Relaxed surfaces of PbO2 (Pbca)

Miller indices refer to the conventional cell with roughly a = 10.4 Å, b = 5.5 Å, c = 5.3 Å. A slab's termination, or an adsorbate's site, needn't be the most stable one. Unless it was free, the lattice is the bulk crystal's, which may come from another functional.

A (211) slab (64 O and 32 Pb atoms), relaxed in r2SCAN with the first 39 atoms held:
96
Lattice="7.6095 0 0 -0.1062 12.9654 0 0 0 26.6283" pbc="T T F"
Pb 0.903 1.664 11.083
Pb 6.584 5.03 11.172
Pb 4.509 8.06 11.202
Pb 4.923 1.54 11.254
Pb 2.994 4.905 11.344
Pb 2.58 11.426 11.292
Pb 0.92 7.936 11.374
Pb 6.6 11.301 11.464
O 0.803 10.052 11.603
O 0.977 5.746 11.914
O 4.598 12.228 11.914
O 0.858 12.624 12.12
O 4.717 6.065 12.226
O 3.865 3.096 12.256
O 5.568 9.497 12.369
O 2.732 8.193 12.604
O 1.02 2.54 13.023
O 5.794 1.236 13.258
O 6.644 4.668 13.401
O 7.497 7.637 13.371
O 2.788 11.074 13.507
O 2.775 4.987 13.713
O 6.658 11.47 13.713
O 2.949 0.681 14.024
Pb 4.655 12.397 14.163
Pb 2.832 2.797 14.253
Pb 0.757 5.828 14.283
Pb 1.065 12.273 14.335
Pb 6.852 2.672 14.425
Pb 6.438 9.193 14.372
Pb 4.777 5.703 14.455
Pb 2.848 9.068 14.544
O 4.66 7.82 14.683
O 4.835 3.513 14.994
O 0.846 9.996 14.994
O 4.716 10.392 15.2
O 0.113 0.863 15.336
O 0.965 3.832 15.306
O 1.816 7.264 15.45
O 6.41 9.442 7.133
O -0.044 12.275 7.09
O 6.844 2.701 7.32
O 2.714 9.442 7.33
O 2.768 2.588 7.359
O 2.451 5.474 7.539
O 4.459 12.327 7.82
Pb 4.786 3.843 7.901
Pb 6.64 7.172 8.053
Pb 0.505 10.439 8.07
Pb 6.563 0.686 8.182
Pb 1.066 3.673 8.174
Pb 2.619 7.426 8.189
Pb 4.615 10.185 8.221
Pb 2.912 0.656 8.425
O 4.649 7.961 8.741
O 0.925 1.43 8.931
O 4.809 1.799 8.964
O 7.328 5.069 9.006
O 0.793 8.378 8.956
O 1.863 11.704 9.176
O 6.407 10.596 9.491
O 4.693 4.746 9.95
O 1.893 3.5 10.192
O 3.663 9.884 10.248
O 2.719 6.963 10.328
O 6.622 0.316 10.399
O 6.554 7.231 10.548
O 2.955 0.726 10.635
O 6.678 2.889 10.967
O 6.634 6.048 15.638
O 4.795 12.892 16.243
O 1.915 11.988 16.345
O 2.915 2.405 16.407
O 3.911 5.524 16.528
O 6.513 8.909 16.677
O 2.953 9.191 16.793
O 6.691 2.861 16.92
Pb 0.92 10.117 17.297
Pb 6.697 0.681 17.368
Pb 2.627 6.989 17.446
Pb 4.882 10.32 17.37
Pb 3.063 0.549 17.474
Pb 1.229 3.447 17.511
Pb 4.719 3.721 17.607
Pb 6.784 6.781 17.631
O 1.021 5.551 17.745
O 6.782 11.498 17.72
O 1.031 1.33 18.204
O 0.864 8.111 18.284
O 4.864 1.462 18.386
O 5.975 5.115 18.631
O 4.622 7.62 18.592
O 2.948 3.741 18.749
O 3.287 11.568 18.728
O 4.663 8.85 19.097
O 2.178 10.9 19.073

A (121) slab (80 O and 40 Pb atoms), relaxed in r2SCAN with the first 42 atoms held:
120
Lattice="11.7795 0 0 -4.8471 10.957 0 0 0 26.2158" pbc="T T F"
Pb 10.025 3.232 11.242
Pb 6.338 4.356 11.534
O 1.067 5.34 11.491
O -0.145 8.082 11.486
O 4.309 0.224 11.697
O 3.097 2.966 11.692
Pb -1.881 9.525 11.705
O 0.218 2.084 11.919
O 3.29 7.342 11.901
O -2.641 7.414 11.942
O 6.066 2.155 11.96
O 6.259 6.532 12.169
O 5.047 9.274 12.164
Pb 6.39 10.93 12.157
Pb 3.018 5.141 12.328
O 9.501 1.415 12.375
O 8.289 4.157 12.37
Pb -0.669 6.265 12.619
Pb 7.55 0.798 12.974
O -3.853 9.529 13.038
O 2.079 9.457 12.998
Pb 4.23 1.881 13.242
O -0.994 4.107 13.177
O 4.854 4.179 13.218
Pb 7.602 7.371 13.596
O 2.279 1.264 13.841
O -1.357 9.479 13.846
Pb 3.915 8.495 13.888
O 0.673 7.105 14.047
Pb 0.543 2.706 14.059
O 1.885 4.362 14.052
O 5.714 0.524 14.256
O -0.218 0.596 14.296
O -2.206 6.222 14.274
O 3.642 6.294 14.315
O 7.471 2.456 14.519
Pb 8.813 4.112 14.511
O 3.836 10.67 14.524
O 7.077 5.554 14.73
O 5.865 8.296 14.725
Pb 0.594 9.28 14.682
Pb -3.093 10.404 14.974
O 9.083 3.146 6.79
O 5.765 4.161 7.082
O -3.392 8.544 7.201
O 4.74 10.917 7.291
O 5.474 9.754 7.355
O -0.261 4.835 7.535
O 8.228 7.307 7.546
Pb 3.097 8.007 7.576
Pb -0.881 2.805 7.792
Pb -1.064 9.946 7.985
O 0.653 1.328 8.057
Pb 7.435 3.375 8.104
O 6.944 1.236 8.323
O 4.604 6.722 8.48
Pb 4.39 4.6 8.603
Pb 7.246 10.108 8.744
O 2.423 3.998 8.938
O 3.514 1.064 9.004
O 1.603 7.197 9.133
Pb 8.648 0.285 9.27
O 0.69 9.931 9.299
Pb 0.627 5.353 9.355
O 9.11 2.532 9.458
O 3.577 9.006 9.527
O 7.474 5.079 9.647
O -2.093 8.839 9.607
O 5.697 3.189 9.664
O -0.025 3.263 9.774
Pb 8.698 6.855 9.82
O 10.605 0.115 10.045
Pb 5.44 1.054 10.013
O 6.935 8.253 9.956
Pb 1.837 2.055 10.139
O -1.411 5.472 10.515
Pb 5.05 7.574 10.596
O 4.522 5.318 10.698
O -3.467 10.899 10.681
Pb 1.749 8.719 10.835
O 7.294 0.068 10.922
O 4.486 2.611 15.294
Pb 5.184 4.917 15.381
O 10.4 2.737 15.535
O 2.411 8.318 15.518
Pb 1.882 6.062 15.62
O -3.437 8.164 15.7
Pb 9.943 0.625 16.077
Pb 6.339 1.625 16.203
O 1.175 2.564 16.171
O -0.003 5.383 16.26
Pb -1.766 6.781 16.396
O 6.958 10.373 16.442
O 9.026 4.797 16.608
O -0.542 8.557 16.569
O 1.235 10.447 16.552
O 3.356 4.63 16.689
O 2.669 0.148 16.758
Pb 3.132 2.394 16.946
O 6.242 3.706 16.917
Pb 6.305 8.284 16.861
O 5.33 6.44 17.083
O 8.265 1.615 17.212
O 4.509 9.638 17.278
Pb -0.314 3.528 17.472
Pb 2.542 9.036 17.613
O 2.328 6.914 17.736
O 4.836 1.443 17.893
Pb -0.503 10.262 18.111
O 11.127 1.351 18.158
Pb 7.996 3.69 18.231
Pb -3.966 10.831 18.424
Pb 3.835 5.629 18.64
O -1.296 6.329 18.67
O 7.193 8.801 18.681
O 2.193 2.719 18.924
O 1.458 3.882 18.861
O -1.456 5.093 19.015
O 1.168 9.475 19.133
O -2.151 10.49 19.426

A (021) slab (80 O and 40 Pb atoms), relaxed in r2SCAN:
120
Lattice="10.498 0 0 0 11.9812 0 0 0 26.4602" pbc="T T F"
O 0.827 0.952 6.977
O 4.422 6.942 6.977
O 3.072 3.705 7.247
O 10.055 4.053 7.214
O 2.177 9.695 7.247
O 5.692 10.044 7.214
Pb 6.525 2.36 7.824
Pb 1.221 2.916 7.832
Pb 9.222 8.35 7.824
Pb 4.028 8.907 7.832
O 0.106 0.214 7.894
O 5.143 6.205 7.894
O 5.137 0.618 8.482
O 0.112 6.609 8.482
Pb 3.93 4.683 8.9
Pb 1.319 10.674 8.9
O 7.756 0.869 8.987
Pb 9.28 4.976 8.964
O 7.991 6.86 8.987
Pb 6.467 10.967 8.964
O 7.494 3.942 9.291
O 8.253 9.932 9.291
O 10.299 2.905 9.622
O 5.114 3.018 9.616
O 5.448 8.895 9.622
O 0.135 9.009 9.616
O 2.296 2.173 9.733
O 2.953 8.164 9.733
O 2.07 5.028 9.805
O 3.179 11.019 9.805
Pb 4.053 1.07 10.266
Pb 1.196 7.061 10.266
Pb 9.226 1.223 10.444
Pb 6.521 7.214 10.444
O 5.062 5.512 10.653
O 0.187 11.502 10.653
O 10.263 5.268 10.963
O 5.484 11.258 10.963
Pb 1.23 3.518 11.257
Pb 6.515 3.773 11.255
Pb 4.019 9.509 11.257
Pb 9.232 9.764 11.255
O 7.488 5.747 11.746
O 8.26 11.737 11.746
O 8.309 2.729 11.786
O 7.438 8.72 11.786
O 5.504 1.793 11.954
O 10.243 7.784 11.954
O 0.237 1.74 12.103
O 5.012 7.731 12.103
O 3.066 0.844 12.222
O 3.092 3.827 12.227
O 2.183 6.834 12.222
O 2.158 9.817 12.227
Pb 4.011 5.824 12.688
Pb 1.238 11.815 12.688
Pb 9.307 5.943 12.864
Pb 6.44 11.933 12.864
O 5.491 4.191 13.166
O 10.256 10.181 13.166
O 0.242 4.115 13.294
O 5.007 10.106 13.294
Pb 4.058 2.363 13.596
Pb 1.191 8.354 13.596
Pb 9.26 2.482 13.773
Pb 6.487 8.472 13.773
O 7.433 1.472 14.238
O 8.341 4.479 14.234
O 8.315 7.462 14.238
O 7.407 10.47 14.234
O 10.261 0.575 14.358
O 5.486 6.566 14.358
O 4.994 0.522 14.506
O 0.255 6.513 14.506
O 2.239 2.559 14.714
O 3.06 5.577 14.674
O 3.011 8.55 14.714
O 2.189 11.568 14.674
Pb 1.266 4.533 15.206
Pb 6.479 4.788 15.203
Pb 3.983 10.524 15.206
Pb 9.268 10.779 15.203
O 5.014 3.038 15.498
O 0.235 9.029 15.498
O 10.311 2.794 15.807
O 5.436 8.785 15.807
Pb 1.272 1.092 16.016
Pb 3.977 7.083 16.016
Pb 6.445 1.245 16.194
Pb 9.302 7.236 16.194
O 8.202 0.142 16.727
O 7.319 3.278 16.655
O 7.545 6.133 16.727
O 8.428 9.268 16.655
O 10.363 5.288 16.844
O 5.05 5.401 16.838
O 5.384 11.279 16.844
O 0.199 11.392 16.838
O 2.245 4.364 17.169
O 3.004 10.355 17.169
O 2.742 1.446 17.473
Pb 4.031 3.329 17.497
O 2.507 7.437 17.473
Pb 1.218 9.32 17.497
Pb 9.179 3.623 17.56
Pb 6.568 9.613 17.56
O 5.361 1.697 17.978
O 10.386 7.688 17.978
O 10.392 2.101 18.566
Pb 6.47 5.39 18.628
Pb 1.276 5.946 18.636
O 5.355 8.092 18.566
Pb 9.277 11.38 18.628
Pb 3.973 11.937 18.636
O 4.806 4.253 19.246
O 8.321 4.601 19.213
O 0.443 10.244 19.246
O 7.426 10.592 19.213
O 9.671 1.364 19.483
O 6.076 7.354 19.483

A (211) slab (64 O and 32 Pb atoms), relaxed in r2SCAN with the first 40 atoms held:
96
Lattice="7.6095 0 0 -0.1062 12.9654 0 0 0 26.5069" pbc="T T F"
O 2.843 5.146 11.057
Pb 4.655 3.897 11.196
Pb 2.726 7.262 11.286
Pb 0.651 10.293 11.316
Pb 6.438 0.693 11.405
Pb 1.065 3.773 11.368
Pb 6.746 7.138 11.457
Pb 4.671 10.168 11.487
Pb 2.848 0.568 11.577
O 4.554 12.285 11.716
O 0.846 1.496 12.027
O 4.729 7.979 12.027
O 4.716 1.892 12.233
O 0.859 8.297 12.339
O 0.007 5.329 12.369
O 1.71 11.729 12.483
O 6.483 10.425 12.717
O 4.772 4.773 13.136
O 1.936 3.469 13.371
O 2.787 6.901 13.514
O 3.639 9.87 13.484
O 6.646 0.341 13.62
O 2.906 0.737 13.826
O 6.526 7.219 13.827
O 6.701 2.913 14.138
Pb 0.903 1.664 14.276
Pb 4.923 1.54 14.448
Pb 6.584 5.03 14.366
Pb 4.509 8.06 14.396
Pb 2.994 4.905 14.538
Pb 2.58 11.426 14.486
Pb 0.92 7.936 14.568
Pb 6.6 11.301 14.658
O 0.803 10.052 14.796
O 0.977 5.746 15.107
O 4.598 12.228 15.108
O 0.858 12.624 15.313
O 3.865 3.096 15.45
O 4.717 6.065 15.42
O 5.568 9.497 15.563
O 3.672 1.429 7.186
O 1.456 8.071 7.199
O 2.563 11.407 7.303
O 6.716 4.942 7.495
O 2.842 5.084 7.504
O 6.527 11.586 7.464
O 6.256 7.571 7.655
O 0.73 1.585 7.94
Pb 0.931 6.155 8.04
Pb 4.26 12.587 8.167
Pb 2.698 2.91 8.288
Pb 4.827 5.962 8.268
Pb 6.476 9.544 8.252
Pb 2.683 9.358 8.36
Pb 0.762 12.401 8.353
Pb 6.694 2.898 8.52
O 4.694 3.731 8.89
O 4.547 10.431 8.933
O 0.806 10.209 9.002
O 0.973 4.025 9.132
O 3.601 7.502 9.155
O 5.697 0.957 9.25
O 2.562 12.772 9.596
O 0.852 6.989 10.015
O 5.634 5.74 10.285
O 6.467 9.167 10.423
O 7.406 12.136 10.368
O 2.829 2.552 10.493
O 6.669 2.962 10.724
O 2.697 9.479 10.694
O 2.761 8.27 15.763
O 1.06 2.337 16.26
O 5.765 1.259 16.484
O 6.664 4.647 16.523
O -0.024 7.69 16.607
O 2.758 11.135 16.712
O 6.612 11.435 16.866
O 2.815 5.052 17.061
Pb 4.636 12.345 17.422
Pb 2.836 2.855 17.486
Pb 0.995 12.183 17.535
Pb 6.851 2.758 17.551
Pb 4.971 5.681 17.64
Pb 6.426 9.233 17.569
Pb 0.841 5.939 17.71
O 2.959 0.691 17.829
Pb 2.849 9.022 17.775
O 4.778 7.799 17.866
O 4.799 3.528 18.295
O 0.811 10.065 18.299
O 4.606 10.33 18.41
O 0.97 3.617 18.532
O 2.093 7.317 18.745
O 7.277 0.639 18.783
O 6.697 5.939 18.883
O 6.157 0.022 19.167

A (102) slab (64 O and 32 Pb atoms), relaxed in r2SCAN with the first 32 atoms held:
96
Lattice="5.4181 0 0 0 21.6653 0 0 0 24.5801" pbc="T T F"
Pb 2.558 9.28 10.905
Pb 0.151 20.113 10.905
O 4.017 4.884 11.009
O 4.11 15.717 11.009
O 1.401 5.289 11.208
O 1.308 16.122 11.208
Pb 2.86 0.894 11.313
Pb 5.267 11.726 11.313
Pb 0.151 3.585 11.998
Pb 2.558 14.418 11.998
O 4.744 1.629 12.192
O 3.383 12.462 12.192
O 2.035 2.519 12.418
O 4.744 6.996 12.388
O 4.11 9.948 12.394
O 1.308 10.399 12.413
O 0.674 13.352 12.418
O 3.383 17.828 12.388
O 4.017 20.781 12.394
O 1.401 21.232 12.413
O 2.035 7.886 12.614
O 0.674 18.718 12.614
Pb 2.86 5.929 12.809
Pb 5.267 16.762 12.809
Pb 0.151 8.621 13.494
Pb 2.558 19.454 13.494
O 4.11 4.226 13.599
O 4.017 15.058 13.599
O 1.308 4.631 13.797
O 1.401 15.463 13.797
Pb 5.267 0.235 13.902
Pb 2.86 11.068 13.902
O 1.112 1.448 6.882
O 1.597 12.281 6.882
O 2.357 1.827 7.148
O 0.352 12.66 7.148
O 3.272 0.739 7.161
O 4.855 11.572 7.161
O 4.654 8.066 7.322
O 3.473 18.898 7.322
O 2.014 9.198 7.548
O 0.695 20.03 7.548
Pb 2.765 7.278 7.881
Pb 5.362 18.111 7.881
O 3.77 5.368 8.167
O 4.357 16.201 8.167
Pb 0.108 9.666 8.311
Pb 2.601 20.498 8.311
O 1.143 5.968 8.59
O 1.566 16.8 8.59
Pb 5.23 1.455 8.774
Pb 2.897 12.287 8.774
Pb 2.497 4.314 9.448
Pb 0.212 15.146 9.448
O 1.433 0.24 9.712
O 3.498 2.367 9.712
O 3.951 10.542 9.724
O 1.276 11.073 9.712
O 4.629 13.2 9.712
O 4.176 21.375 9.724
O 0.756 3.138 9.802
O 1.953 13.971 9.802
O 3.36 7.548 9.954
O 4.767 18.38 9.954
O 0.657 8.538 10.14
O 2.052 19.37 10.14
Pb 5.275 6.559 10.219
Pb 2.852 17.392 10.219
Pb 2.541 2.994 14.538
Pb 0.168 13.827 14.538
O 3.35 6.427 14.897
O 4.778 17.259 14.897
O 3.623 1.209 14.991
O 4.111 9.406 15.037
O 1.472 9.743 14.957
O 4.504 12.041 14.991
O 4.016 20.239 15.037
O 1.237 20.576 14.957
O 0.849 1.817 15.092
O 1.86 12.65 15.092
Pb 5.142 5.347 15.289
O 0.622 7.245 15.255
Pb 2.985 16.18 15.289
O 2.087 18.077 15.255
O 3.604 3.792 16.223
Pb 2.557 8.047 16.169
O 4.523 14.625 16.223
Pb 0.152 18.88 16.169
Pb 5.304 10.596 16.547
Pb 2.823 21.429 16.547
O 0.83 4.228 16.718
O 1.879 15.061 16.718
Pb 5.143 2.47 16.849
Pb 2.984 13.302 16.849
O 4.769 0.737 17.709
O 3.358 11.569 17.709

A (311) slab (64 O and 32 Pb atoms), relaxed in r2SCAN with the first 35 atoms held:
96
Lattice="7.6095 0 0 3.6455 15.5071 0 0 0 24.7666" pbc="T T F"
O 2.737 11.321 10.523
O 6.483 3.458 10.623
Pb 8.569 9.913 10.555
O 1.71 4.783 10.652
O 8.349 7.55 10.749
O 6.432 15.352 10.704
O 4.609 7.898 11.029
O 6.526 0.096 11.074
Pb 10.229 13.349 11.167
O 3.639 2.761 11.264
Pb 6.64 13.193 11.311
Pb 4.509 0.807 11.799
O 7.51 11.239 11.845
Pb 0.92 0.651 11.942
O 4.622 13.904 12.036
O 6.54 6.102 12.081
O 2.8 6.45 12.361
O 8.362 14.155 12.406
O 9.439 9.218 12.457
O 4.666 10.542 12.486
O 0.803 2.68 12.587
Pb 2.58 4.087 12.555
Pb 6.6 3.931 12.699
Pb 8.407 7.269 12.986
Pb 4.817 7.113 13.13
O 6.595 8.521 13.099
O 2.732 0.658 13.199
O 5.568 1.983 13.228
O 4.598 4.75 13.324
O 10.29 12.552 13.28
O 8.467 5.098 13.605
O 6.42 12.803 13.649
Pb 6.478 10.549 13.743
O 11.142 15.468 13.84
Pb 2.888 10.393 13.886
O 7.967 9.396 6.086
O 10.438 12.136 7.02
Pb 2.412 9.79 7.051
O 9.022 15.017 7.323
O 1.08 0.09 7.434
Pb 6.631 9.422 7.585
O 6.607 13.639 7.667
O 4.848 10.545 7.843
Pb 8.694 13.01 7.942
O 5.771 7.537 8.001
Pb 4.719 12.755 7.993
O 6.586 2.696 8.119
O 9.079 6.35 8.211
O 2.77 2.855 8.362
O 8.362 10.802 8.424
O 7.95 5.638 8.498
Pb 6.793 0.503 8.55
Pb 2.732 0.591 8.586
Pb 8.335 3.503 9.247
O 3.356 13.907 9.165
O 4.688 1.136 9.398
Pb 4.683 3.354 9.357
O 2.734 8.938 9.388
O 4.554 5.474 9.671
O 0.886 1.413 9.822
Pb 6.346 6.907 9.92
O 6.563 9.309 9.85
O 5.439 12.07 9.958
O 8.386 13.34 9.99
Pb 2.741 6.753 10.051
Pb 4.535 10.077 10.36
O 3.77 8.464 14.412
Pb 4.486 13.599 14.354
Pb 8.381 13.351 14.522
O 2.705 3.375 14.633
O 8.504 10.964 14.559
O 6.578 3.636 14.972
O 4.325 11.538 15.139
Pb 6.437 1.304 15.193
O 5.454 6.403 15.157
O 8.631 7.642 15.18
O 8.4 15.348 15.162
Pb 2.787 1.085 15.306
Pb 4.561 4.307 15.483
Pb 8.563 4.292 15.735
O 5.733 14.626 15.743
O 6.372 9.815 15.778
O 0.879 2.087 16.061
O 4.535 2.242 16.199
Pb 2.993 7.622 16.231
O 2.917 5.47 16.34
Pb 6.762 7.491 16.511
O 2.663 9.782 16.493
O 8.277 12.608 16.647
O 10.774 14.067 16.585
Pb 8.265 10.55 16.73
O 10.548 15.232 16.996
O 7.549 5.561 17.069
Pb 4.678 10.532 17.227
O 4.757 8.139 17.342
O 7.876 8.803 17.815

A (212) slab (80 O and 40 Pb atoms), relaxed in r2SCAN with the first 48 atoms held:
120
Lattice="11.7795 0 0 -2.4236 11.8364 0 0 0 25.3197" pbc="T T F"
O 8.683 0.33 10.646
Pb -0.669 11.684 10.848
O 5.714 1.141 10.914
Pb 4.23 2.835 10.911
O 4.502 7.144 10.877
O 1.885 9.303 10.862
O -0.218 1.174 10.99
O 2.279 1.982 11.023
Pb 6.338 5.84 11.017
O -1.429 7.177 10.952
Pb 8.813 8.827 11.081
O 8.289 5.181 11.569
O 1.067 6.655 11.571
Pb 0.543 3.009 12.059
Pb 3.018 5.996 12.123
O 7.077 9.854 12.117
O 10.785 4.659 12.188
Pb 5.126 9.002 12.229
O 3.642 10.696 12.226
O 9.574 10.663 12.15
Pb 10.025 0.152 12.292
O 7.471 2.534 12.278
O 4.854 4.692 12.263
O 0.673 11.506 12.494
O 6.259 7.206 12.825
O 1.885 4.342 13.042
Pb -0.669 6.724 13.028
O 4.502 2.184 13.057
O 10.35 2.217 13.132
O 3.29 8.017 13.094
Pb 1.806 9.711 13.091
Pb 6.338 0.88 13.197
O 9.138 8.05 13.17
O -0.145 8.858 13.203
Pb 8.813 3.867 13.26
O 8.289 0.221 13.749
O 1.067 1.695 13.75
Pb -1.881 9.885 14.239
Pb 3.018 1.036 14.302
O 7.077 4.894 14.296
O 9.574 5.702 14.33
Pb 5.126 4.041 14.408
O 3.642 5.735 14.405
O 8.362 11.535 14.367
O 2.43 11.568 14.443
Pb 7.602 7.028 14.472
O 5.047 9.41 14.458
O 0.673 6.546 14.674
O 8.973 8.52 6.971
O 0.126 2.835 7.126
O 1.438 3.162 7.321
Pb 3.084 1.083 7.621
O 6.005 8.954 7.694
O 9.836 0.485 7.819
Pb 5.706 4.019 7.754
O 0.142 8.939 7.789
Pb 7.523 7.428 8.019
Pb -1.676 9.917 8.069
O 6.939 1.504 8.248
O 5.543 6.304 8.246
O 6.777 0.11 8.308
O 2.964 9.521 8.267
O 8.381 5.561 8.474
O 1.04 0.228 8.555
O 3.952 2.883 8.632
O 2.357 6.835 8.7
Pb 1.638 4.802 8.847
O -0.19 6.028 8.849
Pb 4.238 7.962 8.757
Pb 6.352 10.812 8.813
Pb 11.082 1.767 8.905
O 8.303 10.035 9.363
O 1.108 11.814 9.469
O 9.425 3.12 9.62
Pb 0.631 7.98 9.675
O 0.205 3.58 9.936
O 6.134 3.899 9.945
Pb 2.98 10.913 9.938
Pb 9.937 5.22 9.989
O -0.979 9.613 10.135
O 4.947 9.705 10.11
Pb 7.616 2.181 10.2
O 7.299 7.592 10.165
O 3.016 4.629 10.453
O 6.34 2.247 14.866
Pb 1.74 4.695 15.12
O 1.985 9.007 15.21
O 7.912 9.099 15.184
O -0.367 11.121 15.155
Pb 11.198 1.656 15.33
O 3.222 2.977 15.375
O 9.151 3.296 15.383
Pb 3.953 7.8 15.382
Pb 6.301 10.733 15.644
O -0.069 3.756 15.7
O 5.825 6.898 15.851
O -1.371 8.677 15.957
Pb 10.053 5.109 16.415
O 9.546 0.848 16.47
Pb 7.718 2.074 16.473
Pb 0.58 7.9 16.507
O 6.999 0.041 16.62
Pb 2.695 10.751 16.563
O 5.404 3.993 16.687
O 0.975 1.315 16.845
O 8.316 6.648 16.765
O 2.579 6.766 17.011
O 3.813 0.572 17.074
O 2.417 5.372 17.072
O 3.969 9.192 17.052
Pb 8.608 8.795 17.25
Pb -0.591 11.284 17.3
O -0.48 6.391 17.501
O 6.79 9.773 17.53
Pb 3.65 2.857 17.566
O 0.927 9.758 17.625
Pb 6.272 5.793 17.699
O 7.918 3.714 17.998
O 9.23 4.041 18.193
O -2.041 10.193 18.348
